Relaxed structures from a DFT study of the coincidence interface of IrAl(110) with O-terminated α-quartz SiO2(0001)

They can include metastable forms and reference structures, such as a clean host or a free molecule. Learned potentials proposed many of the starting structures, and made any amorphous part.

A periodic cell (Al63Ir63O72Si30), relaxed in r2SCAN with the first 38 atoms held:
228
Lattice="0 8.4671 0 -14.9678 0 0 -0.5957 -0.9874 24.3808" pbc="T T T"
Al -13.631 1.872 0.315
Al -1.546 6.118 0.347
Al -4.336 1.842 0.51
Al -7.035 6.009 0.522
Al -10.235 1.601 0.929
Al -10.325 6.021 0.856
Al -1.376 1.679 1.048
Al -7.314 1.723 1.083
Al -13.239 5.797 1.122
Ir -11.656 3.868 1.235
Al -4.308 5.951 1.17
Ir -8.664 8.09 1.24
Ir -5.744 3.912 1.31
Ir -14.895 3.961 1.297
Ir -8.651 4.042 1.282
Ir -2.749 4.044 1.328
Ir -14.698 8.233 1.304
Ir -11.919 8.235 1.289
Ir -2.847 8.153 1.309
Ir -5.692 8.268 1.304
Si -12.256 1.558 22.589
Si -9.775 5.786 22.643
Si -7.332 1.705 22.841
Si -14.774 5.717 22.809
Si -2.221 1.683 22.885
Si -4.747 5.97 22.866
O -13.634 0.93 23.075
O -1.036 4.882 23.404
O -11.019 5.281 23.504
O -5.954 1.797 23.716
O -8.52 5.962 23.684
O -3.39 6.124 23.746
O -8.517 1.455 23.924
O -11.308 1.643 23.922
O -3.344 1.231 24.012
O -0.981 1.627 23.984
O -5.861 5.511 24.011
O -13.757 5.891 24.083
Ir -8.779 1.676 3.24
Al -13.241 3.776 3.174
Al -10.238 3.809 3.218
Ir -11.764 5.915 3.241
Al -10.268 8.027 3.157
Al -1.272 8.034 3.231
Ir -14.77 1.724 3.293
Ir -11.744 1.683 3.28
Ir -5.777 1.703 3.309
Ir -2.787 1.69 3.288
Al -7.262 3.818 3.262
Al -4.268 3.796 3.281
Al -1.303 3.828 3.315
Ir -14.747 5.917 3.279
Ir -8.777 5.931 3.276
Ir -5.783 5.927 3.289
Ir -2.768 5.95 3.334
Al -7.257 8.026 3.252
Al -13.279 8.058 3.299
Al -4.279 8.057 3.311
Al -13.255 1.71 5.328
Al -10.279 1.699 5.316
Al -7.271 1.702 5.332
Al -1.291 1.707 5.337
Al -13.268 5.932 5.316
Al -10.262 5.938 5.308
Al -7.282 5.938 5.331
Al -4.277 5.943 5.347
Al -4.276 1.703 5.362
Ir -14.748 3.813 5.393
Ir -11.764 3.822 5.362
Ir -8.773 3.802 5.364
Ir -5.771 3.819 5.399
Ir -2.789 3.821 5.413
Al -1.272 5.943 5.361
Ir -11.764 8.036 5.368
Ir -5.777 8.046 5.399
Ir -14.765 8.059 5.395
Ir -8.774 8.057 5.363
Ir -2.771 8.053 5.419
Ir -11.77 1.703 7.444
Ir -8.777 1.711 7.439
Ir -11.769 5.94 7.44
Ir -8.772 5.927 7.425
Ir -14.761 1.703 7.472
Ir -5.768 1.704 7.465
Ir -2.777 1.712 7.483
Al -13.26 3.826 7.494
Al -10.281 3.819 7.49
Al -7.267 3.82 7.481
Al -4.274 3.821 7.544
Al -1.275 3.822 7.499
Ir -14.76 5.941 7.466
Ir -5.765 5.932 7.462
Ir -2.775 5.933 7.485
Al -13.265 8.058 7.513
Al -10.267 8.063 7.457
Al -7.272 8.06 7.499
Al -4.26 8.061 7.522
Al -1.296 8.062 7.547
Al -10.254 5.959 9.533
Ir -11.736 8.072 9.537
Ir -8.796 8.07 9.508
Ir -5.761 8.069 9.547
Al -13.252 1.709 9.586
Al -10.291 1.721 9.586
Al -7.282 1.698 9.561
Al -4.256 1.713 9.642
Al -1.309 1.692 9.641
Ir -8.745 3.839 9.56
Ir -5.815 3.833 9.595
Ir -2.732 3.831 9.593
Ir -14.716 3.852 9.599
Ir -11.78 3.854 9.563
Al -13.295 5.974 9.605
Al -7.279 5.977 9.553
Al -4.251 5.96 9.616
Al -1.271 5.982 9.644
Ir -14.749 8.062 9.582
Ir -2.796 8.076 9.599
Ir -14.785 1.605 11.591
Ir -8.842 1.626 11.586
Ir -11.738 1.745 11.642
Ir -5.768 1.675 11.602
Ir -11.763 5.972 11.556
Ir -8.757 6.035 11.569
Ir -5.821 5.985 11.565
Al -7.293 -0.357 11.726
Al -10.21 3.91 11.728
Ir -2.735 6.019 11.683
Ir -14.767 6.114 11.734
Al -13.166 -0.353 11.762
Ir -2.831 1.709 11.79
Al -4.296 3.916 11.75
Ir -13.423 3.808 11.995
Ir -7.335 3.766 11.966
Ir -1.067 3.847 12.031
Al -10.296 7.912 12.29
Al -1.353 -0.341 12.45
Al -4.376 7.877 12.36
Al -7.242 5.761 13.606
Al -4.553 1.629 13.717
Al -10.151 1.668 13.676
Al -12.679 5.724 13.738
Al -1.941 5.23 13.924
Al -1.16 2.239 13.979
O -10.408 -0.065 14.13
O -4.798 -0.107 14.205
O -1.132 0.284 14.212
O -13.027 4.064 14.209
O -7.569 4.114 14.183
O -2.312 3.708 14.831
O -6.855 6.793 14.909
O -9.601 2.567 15.013
O -2.014 6.48 15.119
O -12.185 6.669 15.074
O -14.877 2.426 15.179
O -4.56 2.491 15.185
Si -5.839 -0.568 15.43
Si -8.499 3.645 15.445
Si -11.18 7.837 15.49
Si -1.347 -0.614 15.598
Si -13.815 3.54 15.56
Si -3.546 3.487 15.898
O -6.68 0.71 15.955
O -9.26 4.958 16.009
O -11.985 0.621 16.106
O -14.542 4.876 16.145
O -4.311 4.856 16.254
O -2.249 0.401 16.483
O -15.031 7.431 16.523
O -10.041 7.379 16.54
O -12.714 3.052 16.649
O -7.494 3.12 16.598
O -4.951 7.369 16.667
Si -6.959 1.72 17.19
O -2.837 2.892 17.216
Si -9.503 6.008 17.208
Si -12.117 1.7 17.306
Si -14.581 6.045 17.262
Si -4.516 5.997 17.38
Si -2.23 1.473 17.691
O -13.131 6.248 17.932
O -10.66 1.943 17.96
O -5.598 1.961 18.035
O -8.124 6.275 18.004
O -3.133 6.257 18.148
O -8.108 1.139 18.17
O -0.742 1.715 18.23
O -10.619 5.449 18.233
O -13.132 1.162 18.45
O -0.644 5.589 18.438
O -5.627 5.548 18.461
O -3.224 0.96 18.852
Si -9.504 1.38 18.945
Si -12.025 5.706 18.982
Si -7.094 5.709 19.108
Si -2.047 5.759 19.217
Si -14.507 1.405 19.256
Si -4.697 1.469 19.282
O -9.921 -0.048 19.57
O -12.474 4.302 19.636
O -7.553 4.262 19.65
O -2.549 4.395 19.941
O -5.411 0.209 19.963
O -14.88 0.076 20.093
O -9.324 2.434 20.159
O -11.875 6.802 20.157
O -14.385 2.649 20.278
O -4.536 2.678 20.344
O -7.053 6.703 20.391
O -1.93 6.873 20.373
Si -10.86 -0.576 20.776
Si -8.48 3.633 20.813
Si -13.344 3.739 20.871
Si -3.556 3.756 21.028
Si -6.257 -0.553 21.085
Si -0.981 -0.541 21.127
O -11.643 0.676 21.392
O -9.443 4.75 21.439
O -14.152 4.962 21.535
O -4.511 4.863 21.724
O -7.27 0.459 21.812
O -1.957 0.594 21.751
O -12.416 3.052 21.989
O -7.538 3.07 22.011
O -9.992 7.23 21.955
O -2.67 3.044 22.188
O -5.216 7.353 22.203
O -15.201 7.196 22.341

A periodic cell (Al63Ir63O72Si30), relaxed in r2SCAN with the first 38 atoms held:
228
Lattice="0 8.4671 0 -14.9678 0 0 -0.5957 -0.9874 24.3808" pbc="T T T"
Al -13.631 1.872 0.315
Al -1.546 6.118 0.347
Al -4.336 1.842 0.51
Al -7.035 6.009 0.522
Al -10.235 1.601 0.929
Al -10.325 6.021 0.856
Al -1.376 1.679 1.048
Al -7.314 1.723 1.083
Al -13.239 5.797 1.122
Ir -11.656 3.868 1.235
Al -4.308 5.951 1.17
Ir -8.664 8.09 1.24
Ir -5.744 3.912 1.31
Ir -14.895 3.961 1.297
Ir -8.651 4.042 1.282
Ir -2.749 4.044 1.328
Ir -14.698 8.233 1.304
Ir -11.919 8.235 1.289
Ir -2.847 8.153 1.309
Ir -5.692 8.268 1.304
Si -12.256 1.558 22.589
Si -9.775 5.786 22.643
Si -7.332 1.705 22.841
Si -14.774 5.717 22.809
Si -2.221 1.683 22.885
Si -4.747 5.97 22.866
O -13.634 0.93 23.075
O -1.036 4.882 23.404
O -11.019 5.281 23.504
O -5.954 1.797 23.716
O -8.52 5.962 23.684
O -3.39 6.124 23.746
O -8.517 1.455 23.924
O -11.308 1.643 23.922
O -3.344 1.231 24.012
O -0.981 1.627 23.984
O -5.861 5.511 24.011
O -13.757 5.891 24.083
Ir -8.783 1.663 3.237
Al -13.247 3.763 3.173
Al -10.246 3.793 3.217
Ir -11.769 5.904 3.242
Al -10.272 8.016 3.158
Al -1.276 8.02 3.237
Ir -14.779 1.713 3.298
Ir -11.754 1.67 3.277
Ir -5.78 1.69 3.311
Ir -2.791 1.676 3.293
Al -7.264 3.803 3.26
Al -4.269 3.781 3.283
Al -1.307 3.815 3.317
Ir -14.755 5.904 3.285
Ir -8.783 5.917 3.276
Ir -5.787 5.914 3.291
Ir -2.776 5.938 3.341
Al -13.289 8.043 3.303
Al -7.261 8.011 3.256
Al -4.281 8.044 3.317
Al -13.268 1.687 5.331
Al -10.287 1.678 5.306
Al -7.282 1.677 5.329
Al -1.301 1.684 5.349
Al -13.279 5.914 5.316
Al -10.271 5.915 5.311
Al -7.292 5.919 5.334
Al -4.278 1.682 5.368
Ir -14.761 3.791 5.405
Ir -11.776 3.8 5.356
Ir -8.78 3.779 5.359
Ir -5.781 3.797 5.397
Ir -2.794 3.8 5.42
Al -4.288 5.923 5.355
Al -1.283 5.927 5.37
Ir -14.777 8.04 5.404
Ir -11.768 8.014 5.366
Ir -8.788 8.035 5.364
Ir -5.786 8.025 5.402
Ir -2.781 8.032 5.434
Ir -11.769 1.678 7.427
Ir -8.794 1.675 7.437
Ir -11.784 5.901 7.432
Ir -8.785 5.905 7.428
Ir -14.773 1.662 7.485
Ir -5.787 1.668 7.457
Ir -2.788 1.682 7.502
Al -13.279 3.795 7.496
Al -10.281 3.792 7.481
Al -7.286 3.793 7.476
Al -4.299 3.794 7.531
Al -1.279 3.791 7.535
Ir -14.771 5.924 7.472
Ir -5.791 5.914 7.464
Ir -2.794 5.904 7.495
Al -13.272 8.027 7.5
Al -10.3 8.026 7.483
Al -7.293 8.027 7.499
Al -4.263 8.03 7.543
Al -1.31 8.036 7.595
Al -13.217 1.703 9.535
Ir -11.756 3.795 9.527
Ir -8.78 3.799 9.523
Ir -5.812 3.796 9.538
Al -10.273 5.928 9.537
Ir -11.801 8.024 9.538
Ir -8.802 8.034 9.513
Al -10.31 1.662 9.608
Al -7.302 1.687 9.558
Al -4.306 1.675 9.628
Ir -14.759 3.799 9.575
Ir -2.807 3.794 9.591
Al -13.295 5.903 9.589
Al -7.313 5.908 9.597
Al -4.309 5.93 9.628
Al -1.297 5.923 9.608
Ir -5.803 8.032 9.552
Al -1.312 1.69 9.688
Ir -2.81 8.04 9.677
Ir -14.753 8.054 9.673
Ir -11.779 5.851 11.545
Ir -14.549 1.741 11.574
Ir -8.816 1.662 11.589
Ir -5.826 1.693 11.618
Ir -14.787 5.819 11.629
Ir -8.816 5.942 11.612
Ir -5.888 5.868 11.627
Ir -2.785 5.947 11.64
Al -7.333 -0.394 11.71
Ir -2.954 1.566 11.748
Ir -11.765 1.674 11.668
Al -10.285 3.817 11.701
Al -4.282 3.863 11.756
Ir -1.264 3.662 11.962
Ir -1.095 -0.348 12.093
Ir -13.414 7.97 12.092
Al -7.353 3.618 12.266
Al -13.18 3.762 12.308
Al -10.44 7.892 12.257
Al -4.39 7.785 12.381
Al -7.299 5.877 13.638
Al -4.619 1.598 13.716
Al -10.083 1.664 13.665
Al -12.787 6.078 13.745
Al -1.958 5.227 13.857
Al -1.115 2.227 13.989
O -10.365 -0.063 14.121
O -7.603 4.155 14.107
O -13.12 4.3 14.116
O -4.839 -0.138 14.211
O -1.165 0.385 14.199
O -2.262 3.719 14.831
O -9.579 2.592 15.011
O -1.985 6.49 15.039
O -6.921 6.818 14.999
O -14.769 2.497 15.101
O -4.532 2.507 15.15
O -12.066 6.654 15.184
Si -8.494 3.686 15.433
Si -11.104 -0.588 15.514
Si -5.86 -0.561 15.466
Si -1.349 -0.591 15.523
Si -13.762 3.648 15.515
Si -3.515 3.494 15.875
O -6.66 0.751 15.964
O -9.226 5.011 15.991
O -11.923 0.67 16.095
O -14.522 4.917 16.165
O -4.282 4.864 16.239
O -2.267 0.372 16.464
O -12.612 3.132 16.537
O -15.029 7.464 16.464
O -7.45 3.169 16.552
O -9.947 7.458 16.564
O -4.964 7.368 16.69
Si -6.951 1.77 17.186
O -2.838 2.875 17.197
Si -9.481 6.049 17.206
Si -12.09 1.775 17.26
Si -14.584 6.107 17.254
Si -4.514 5.987 17.379
Si -2.248 1.447 17.667
O -10.657 2.004 17.97
O -5.6 2.001 18.043
O -13.147 6.314 17.951
O -8.114 6.274 18.03
O -8.115 1.205 18.153
O -0.764 1.693 18.215
O -10.634 5.488 18.188
O -3.147 6.263 18.161
O -13.147 1.261 18.378
O -5.625 5.511 18.448
O -0.651 5.636 18.419
O -3.244 0.944 18.83
Si -9.508 1.411 18.944
Si -12.028 5.738 18.966
Si -7.078 5.695 19.117
Si -14.508 1.436 19.227
Si -2.041 5.786 19.218
Si -4.698 1.484 19.279
O -9.915 -0.025 19.559
O -12.474 4.328 19.617
O -7.546 4.251 19.657
O -5.426 0.234 19.967
O -2.521 4.423 19.96
O -14.837 0.106 20.09
O -9.327 2.437 20.18
O -14.396 2.684 20.244
O -11.854 6.812 20.155
O -4.508 2.691 20.335
O -7.022 6.692 20.396
O -1.911 6.915 20.354
Si -10.841 -0.565 20.773
Si -8.476 3.634 20.823
Si -13.341 3.752 20.853
Si -3.538 3.769 21.03
Si -6.25 -0.549 21.089
Si -0.948 -0.517 21.117
O -11.633 0.676 21.397
O -9.44 4.753 21.439
O -14.144 4.967 21.536
O -1.932 0.613 21.741
O -4.508 4.868 21.721
O -7.273 0.454 21.816
O -9.975 7.232 21.949
O -12.42 3.045 21.966
O -7.532 3.074 22.018
O -2.669 3.049 22.197
O -5.205 7.36 22.206
O -15.19 7.198 22.331

A periodic cell (Al63Ir63O72Si30), relaxed in r2SCAN with the first 38 atoms held:
228
Lattice="0 8.4671 0 -14.9678 0 0 -0.5957 -0.9874 24.3808" pbc="T T T"
Al -13.631 1.872 0.315
Al -1.546 6.118 0.347
Al -4.336 1.842 0.51
Al -7.035 6.009 0.522
Al -10.235 1.601 0.929
Al -10.325 6.021 0.856
Al -1.376 1.679 1.048
Al -7.314 1.723 1.083
Al -13.239 5.797 1.122
Ir -11.656 3.868 1.235
Al -4.308 5.951 1.17
Ir -8.664 8.09 1.24
Ir -5.744 3.912 1.31
Ir -14.895 3.961 1.297
Ir -8.651 4.042 1.282
Ir -2.749 4.044 1.328
Ir -14.698 8.233 1.304
Ir -11.919 8.235 1.289
Ir -2.847 8.153 1.309
Ir -5.692 8.268 1.304
Si -12.256 1.558 22.589
Si -9.775 5.786 22.643
Si -7.332 1.705 22.841
Si -14.774 5.717 22.809
Si -2.221 1.683 22.885
Si -4.747 5.97 22.866
O -13.634 0.93 23.075
O -1.036 4.882 23.404
O -11.019 5.281 23.504
O -5.954 1.797 23.716
O -8.52 5.962 23.684
O -3.39 6.124 23.746
O -8.517 1.455 23.924
O -11.308 1.643 23.922
O -3.344 1.231 24.012
O -0.981 1.627 23.984
O -5.861 5.511 24.011
O -13.757 5.891 24.083
Ir -8.779 1.676 3.238
Al -13.241 3.775 3.173
Al -10.24 3.807 3.218
Ir -11.765 5.914 3.245
Al -10.268 8.028 3.158
Al -1.273 8.033 3.233
Ir -14.771 1.722 3.293
Ir -11.746 1.682 3.279
Ir -5.776 1.703 3.307
Ir -2.787 1.688 3.286
Al -7.263 3.817 3.261
Al -4.268 3.795 3.28
Al -1.303 3.828 3.313
Ir -14.748 5.917 3.281
Ir -8.778 5.929 3.278
Ir -5.783 5.927 3.29
Ir -2.769 5.95 3.334
Al -7.259 8.026 3.253
Al -13.279 8.057 3.3
Al -4.28 8.056 3.312
Al -13.257 1.708 5.326
Al -10.281 1.698 5.313
Al -7.271 1.7 5.326
Al -1.294 1.705 5.337
Al -13.269 5.931 5.319
Al -10.263 5.939 5.314
Al -7.283 5.939 5.333
Al -4.274 1.701 5.359
Ir -14.751 3.811 5.392
Ir -11.765 3.821 5.363
Ir -8.774 3.802 5.365
Ir -5.77 3.819 5.397
Ir -2.789 3.82 5.41
Al -4.278 5.943 5.351
Al -1.276 5.943 5.365
Ir -11.765 8.035 5.371
Ir -5.779 8.045 5.398
Ir -14.767 8.057 5.398
Ir -8.775 8.058 5.362
Ir -2.773 8.052 5.421
Ir -11.775 1.699 7.443
Ir -8.771 1.7 7.433
Ir -11.774 5.94 7.447
Ir -8.767 5.941 7.428
Ir -14.766 1.699 7.469
Ir -5.767 1.699 7.457
Ir -2.781 1.708 7.484
Al -13.267 3.825 7.488
Al -10.282 3.823 7.488
Al -7.268 3.824 7.469
Al -4.268 3.824 7.538
Al -1.28 3.82 7.493
Ir -14.765 5.938 7.468
Ir -5.771 5.939 7.464
Ir -2.782 5.934 7.491
Al -13.267 8.053 7.515
Al -10.269 8.058 7.463
Al -7.275 8.055 7.503
Al -4.268 8.056 7.533
Al -1.299 8.059 7.554
Al -7.263 1.723 9.544
Ir -8.752 3.839 9.501
Ir -5.772 3.831 9.532
Al -10.24 5.935 9.529
Ir -8.814 -0.385 9.564
Al -13.267 1.703 9.58
Al -10.284 1.749 9.556
Al -1.313 1.683 9.642
Ir -14.733 3.846 9.592
Ir -11.809 3.85 9.555
Ir -2.723 3.831 9.592
Al -7.28 5.947 9.584
Al -13.305 5.969 9.612
Al -4.27 5.958 9.644
Ir -14.744 8.054 9.584
Ir -11.708 8.074 9.576
Ir -5.791 8.065 9.563
Ir -2.811 8.072 9.604
Al -4.259 1.711 9.652
Al -1.277 5.981 9.652
Ir -8.779 1.811 11.537
Ir -11.759 5.917 11.53
Ir -14.795 1.581 11.596
Ir -5.787 1.726 11.617
Ir -11.735 1.818 11.584
Ir -8.745 5.899 11.592
Ir -5.862 5.905 11.628
Al -7.395 -0.331 11.733
Al -10.267 3.894 11.719
Al -4.256 3.903 11.734
Ir -2.738 6.019 11.69
Al -13.074 -0.346 11.803
Ir -2.818 1.701 11.785
Ir -14.777 6.138 11.765
Ir -10.274 -0.412 11.983
Ir -13.435 3.814 11.975
Ir -1.063 3.85 12.02
Al -7.279 3.661 12.313
Al -4.411 7.87 12.316
Al -1.369 -0.341 12.474
Al -10.019 1.573 13.638
Al -7.275 5.895 13.649
Al -4.543 1.64 13.706
Al -12.72 5.723 13.714
Al -1.93 5.247 13.923
Al -1.163 2.239 13.975
O -7.546 4.171 14.136
O -10.359 -0.071 14.196
O -4.825 -0.097 14.181
O -1.138 0.289 14.224
O -13.039 4.06 14.196
O -2.301 3.723 14.823
O -9.522 2.562 14.951
O -12.21 6.674 15.034
O -6.895 6.849 14.994
O -2.018 6.487 15.127
O -14.882 2.424 15.175
O -4.535 2.491 15.182
Si -5.827 -0.528 15.447
Si -8.474 3.667 15.423
Si -11.2 7.829 15.483
Si -1.345 -0.61 15.611
Si -13.817 3.538 15.552
Si -3.532 3.5 15.893
O -6.645 0.763 15.966
O -9.248 4.974 15.972
O -12.026 0.596 16.117
O -14.547 4.873 16.14
O -4.31 4.864 16.245
O -2.246 0.404 16.497
O -15.029 7.429 16.531
O -12.717 3.048 16.641
O -7.453 3.169 16.572
O -10.103 7.355 16.579
O -4.917 7.392 16.661
Si -6.944 1.768 17.194
O -2.824 2.907 17.212
Si -9.519 5.99 17.204
Si -12.13 1.69 17.299
Si -14.575 6.04 17.26
Si -4.509 6.008 17.371
Si -2.226 1.487 17.694
O -10.666 1.936 17.94
O -13.117 6.233 17.919
O -8.141 6.265 18.001
O -5.594 2.004 18.056
O -3.127 6.248 18.146
O -8.11 1.188 18.151
O -0.739 1.722 18.235
O -10.615 5.382 18.223
O -5.634 5.567 18.44
O -0.634 5.587 18.443
O -13.131 1.175 18.466
O -3.225 0.978 18.854
Si -9.508 1.397 18.934
Si -12.015 5.687 18.971
Si -7.097 5.714 19.099
Si -2.039 5.755 19.217
Si -14.509 1.41 19.266
Si -4.695 1.483 19.292
O -9.901 -0.031 19.576
O -12.483 4.295 19.636
O -7.539 4.266 19.651
O -2.54 4.392 19.945
O -5.414 0.217 19.958
O -14.882 0.075 20.096
O -9.335 2.455 20.145
O -11.845 6.797 20.13
O -14.395 2.648 20.295
O -4.532 2.679 20.366
O -7.053 6.711 20.379
O -1.931 6.873 20.37
Si -10.85 -0.572 20.769
Si -8.478 3.639 20.808
Si -13.348 3.737 20.876
Si -3.547 3.759 21.035
Si -6.257 -0.551 21.08
Si -0.983 -0.541 21.128
O -11.649 0.669 21.391
O -9.438 4.756 21.436
O -14.149 4.965 21.537
O -1.96 0.595 21.749
O -4.506 4.867 21.724
O -7.269 0.459 21.812
O -12.414 3.053 21.991
O -7.542 3.067 22.006
O -9.992 7.231 21.956
O -2.662 3.05 22.197
O -5.217 7.351 22.198
O -15.205 7.196 22.343

A periodic cell (Al63Ir63O72Si30), relaxed in r2SCAN with the first 38 atoms held:
228
Lattice="0 8.4671 0 -14.9678 0 0 -0.5957 -0.9874 24.3808" pbc="T T T"
Al -13.631 1.872 0.315
Al -1.546 6.118 0.347
Al -4.336 1.842 0.51
Al -7.035 6.009 0.522
Al -10.235 1.601 0.929
Al -10.325 6.021 0.856
Al -1.376 1.679 1.048
Al -7.314 1.723 1.083
Al -13.239 5.797 1.122
Ir -11.656 3.868 1.235
Al -4.308 5.951 1.17
Ir -8.664 8.09 1.24
Ir -5.744 3.912 1.31
Ir -14.895 3.961 1.297
Ir -8.651 4.042 1.282
Ir -2.749 4.044 1.328
Ir -14.698 8.233 1.304
Ir -11.919 8.235 1.289
Ir -2.847 8.153 1.309
Ir -5.692 8.268 1.304
Si -12.256 1.558 22.589
Si -9.775 5.786 22.643
Si -7.332 1.705 22.841
Si -14.774 5.717 22.809
Si -2.221 1.683 22.885
Si -4.747 5.97 22.866
O -13.634 0.93 23.075
O -1.036 4.882 23.404
O -11.019 5.281 23.504
O -5.954 1.797 23.716
O -8.52 5.962 23.684
O -3.39 6.124 23.746
O -8.517 1.455 23.924
O -11.308 1.643 23.922
O -3.344 1.231 24.012
O -0.981 1.627 23.984
O -5.861 5.511 24.011
O -13.757 5.891 24.083
Ir -8.779 1.671 3.238
Al -13.243 3.774 3.175
Al -10.239 3.804 3.218
Ir -11.763 5.911 3.243
Al -10.269 8.025 3.16
Al -1.271 8.031 3.236
Ir -14.77 1.722 3.294
Ir -11.747 1.68 3.276
Ir -5.776 1.701 3.309
Ir -2.787 1.685 3.289
Al -7.262 3.813 3.261
Al -4.266 3.792 3.283
Al -1.303 3.825 3.316
Ir -14.749 5.916 3.282
Ir -8.778 5.928 3.277
Ir -5.782 5.922 3.292
Ir -2.77 5.947 3.34
Al -7.257 8.022 3.255
Al -13.281 8.054 3.303
Al -4.279 8.054 3.314
Al -13.255 1.702 5.329
Al -10.282 1.691 5.31
Al -7.275 1.693 5.328
Al -1.289 1.701 5.339
Al -13.27 5.928 5.319
Al -10.264 5.93 5.314
Al -7.283 5.934 5.333
Al -4.272 1.697 5.362
Ir -14.748 3.808 5.397
Ir -11.765 3.814 5.36
Ir -8.773 3.794 5.362
Ir -5.771 3.812 5.4
Ir -2.787 3.816 5.418
Al -4.279 5.939 5.355
Al -1.272 5.94 5.37
Ir -11.762 8.028 5.369
Ir -8.779 8.049 5.366
Ir -5.779 8.042 5.4
Ir -2.772 8.047 5.426
Ir -14.765 8.056 5.4
Ir -11.762 1.687 7.437
Ir -8.783 1.696 7.436
Ir -11.768 5.928 7.44
Ir -8.77 5.922 7.428
Ir -14.756 1.692 7.471
Ir -5.778 1.683 7.457
Ir -2.774 1.699 7.487
Al -13.264 3.816 7.499
Al -10.278 3.808 7.486
Al -7.268 3.814 7.474
Al -4.28 3.819 7.537
Al -1.264 3.818 7.516
Ir -14.753 5.938 7.469
Ir -5.778 5.941 7.465
Ir -2.78 5.929 7.495
Al -13.266 8.045 7.521
Al -10.272 8.046 7.484
Al -7.284 8.046 7.501
Al -4.255 8.049 7.539
Al -1.295 8.051 7.562
Ir -11.754 3.813 9.528
Ir -8.766 3.817 9.516
Ir -5.804 3.824 9.531
Al -10.249 5.94 9.53
Ir -8.775 8.057 9.53
Al -13.236 1.721 9.57
Al -10.3 1.693 9.608
Al -7.295 1.712 9.552
Al -4.274 1.736 9.606
Al -1.286 1.69 9.634
Ir -14.758 3.834 9.57
Ir -2.745 3.824 9.585
Al -13.296 5.921 9.626
Al -7.294 5.932 9.596
Al -4.286 5.926 9.627
Al -1.276 5.964 9.628
Ir -14.744 8.049 9.601
Ir -11.764 8.045 9.56
Ir -5.767 8.066 9.592
Ir -2.843 8.072 9.68
Ir -11.727 5.834 11.543
Ir -14.685 1.659 11.572
Ir -8.813 1.666 11.602
Ir -5.809 1.825 11.578
Ir -5.893 5.802 11.628
Ir -8.784 5.964 11.621
Ir -2.742 5.991 11.65
Al -7.221 -0.351 11.738
Ir -2.831 1.698 11.691
Ir -11.758 1.764 11.684
Al -10.23 3.841 11.716
Ir -14.797 6.004 11.73
Al -4.211 3.881 11.768
Ir -13.225 -0.421 11.914
Ir -1.178 3.784 11.984
Ir -4.39 7.978 11.994
Al -10.407 7.907 12.249
Al -7.388 3.629 12.328
Al -13.326 3.767 12.28
Al -1.303 -0.32 12.401
Al -4.545 1.481 13.668
Al -10.052 1.677 13.686
Al -7.371 5.881 13.66
Al -12.874 6.069 13.679
Al -1.898 5.241 13.879
Al -1.111 2.269 13.963
O -10.387 -0.046 14.111
O -7.604 4.15 14.146
O -13.13 4.281 14.098
O -1.143 0.345 14.185
O -4.869 -0.152 14.277
O -2.248 3.732 14.828
O -6.976 6.831 15.001
O -14.78 2.489 15.108
O -4.499 2.486 15.058
O -9.565 2.574 15.054
O -1.98 6.507 15.055
O -12.177 6.716 15.105
Si -11.164 -0.581 15.484
Si -5.897 -0.561 15.481
Si -13.772 3.65 15.504
Si -8.493 3.68 15.472
Si -1.35 -0.582 15.562
Si -3.535 3.487 15.831
O -6.706 0.744 16
O -9.245 5.003 16.001
O -11.949 0.689 16.086
O -14.534 4.927 16.145
O -4.319 4.849 16.201
O -2.27 0.401 16.463
O -12.626 3.148 16.539
O -10.025 7.426 16.539
O -15.035 7.476 16.498
O -7.451 3.181 16.596
O -5.029 7.343 16.722
Si -6.968 1.768 17.215
O -2.878 2.885 17.176
Si -9.507 6.049 17.208
Si -12.109 1.786 17.259
Si -14.591 6.098 17.257
Si -4.549 5.954 17.365
Si -2.263 1.478 17.666
O -13.15 6.298 17.948
O -10.677 2.007 17.976
O -8.136 6.291 18.025
O -5.608 1.997 18.059
O -3.172 6.222 18.14
O -8.133 1.215 18.187
O -0.781 1.737 18.213
O -10.64 5.476 18.206
O -13.169 1.269 18.372
O -5.652 5.461 18.438
O -0.664 5.625 18.414
O -3.244 0.958 18.833
Si -9.536 1.412 18.957
Si -12.038 5.725 18.974
Si -7.1 5.687 19.106
Si -14.529 1.444 19.223
Si -2.061 5.774 19.205
Si -4.702 1.481 19.289
O -9.945 -0.033 19.551
O -7.589 4.249 19.644
O -12.488 4.313 19.614
O -5.419 0.224 19.972
O -2.526 4.413 19.959
O -14.869 0.103 20.065
O -9.362 2.428 20.203
O -11.873 6.798 20.166
O -14.405 2.672 20.263
O -1.937 6.913 20.335
O -4.515 2.684 20.35
O -7.022 6.685 20.386
Si -10.857 -0.575 20.774
Si -8.495 3.627 20.824
Si -13.347 3.743 20.859
Si -3.541 3.765 21.034
Si -6.256 -0.556 21.087
Si -0.968 -0.524 21.102
O -11.643 0.668 21.399
O -9.45 4.748 21.445
O -14.142 4.962 21.541
O -1.94 0.607 21.742
O -4.508 4.868 21.723
O -7.274 0.451 21.817
O -9.977 7.229 21.944
O -12.416 3.044 21.967
O -7.535 3.069 22.01
O -2.666 3.05 22.2
O -5.212 7.356 22.207
O -15.198 7.19 22.31
